Relaxed crystal structures

PrMgTl (P-62m), relaxed in r2SCAN:
{"group": "P-62m", "cell": {"a": 7.759, "c": 4.76}, "sites": [["Pr", "3f", 0.4255, 0, 0], ["Mg", "3g", 0.7585, 0, 0.5], ["Tl", "1a", 0, 0, 0], ["Tl", "2d", "1/3", "2/3", 0.5]]}

PrMgPt (P-62m), relaxed in r2SCAN:
{"group": "P-62m", "cell": {"a": 7.594, "c": 4.129}, "sites": [["Pr", "3f", 0.4146, 0, 0], ["Mg", "3g", 0.763, 0, 0.5], ["Pt", "1a", 0, 0, 0], ["Pt", "2d", "1/3", "2/3", 0.5]]}

Mg2Pb (P-62m), relaxed in r2SCAN:
{"group": "P-62m", "cell": {"a": 7.646, "c": 4.364}, "sites": [["Mg", "3f", 0.4025, 0, 0], ["Mg", "3g", 0.7429, 0, 0.5], ["Pb", "1a", 0, 0, 0], ["Pb", "2d", "1/3", "2/3", 0.5]]}

LiYSn (P-62m), relaxed in r2SCAN:
{"group": "P-62m", "cell": {"a": 7.367, "c": 4.558}, "sites": [["Y", "3f", 0.4353, 0, 0], ["Li", "3g", 0.7686, 0, 0.5], ["Sn", "1a", 0, 0, 0], ["Sn", "2d", "1/3", "2/3", 0.5]]}

PrMgGa (P-62m), relaxed in PBEsol:
{"group": "P-62m", "cell": {"a": 7.428, "c": 4.503}, "sites": [["Pr", "3f", 0.422, 0, 0], ["Mg", "3g", 0.7571, 0, 0.5], ["Ga", "1a", 0, 0, 0], ["Ga", "2d", "1/3", "2/3", 0.5]]}
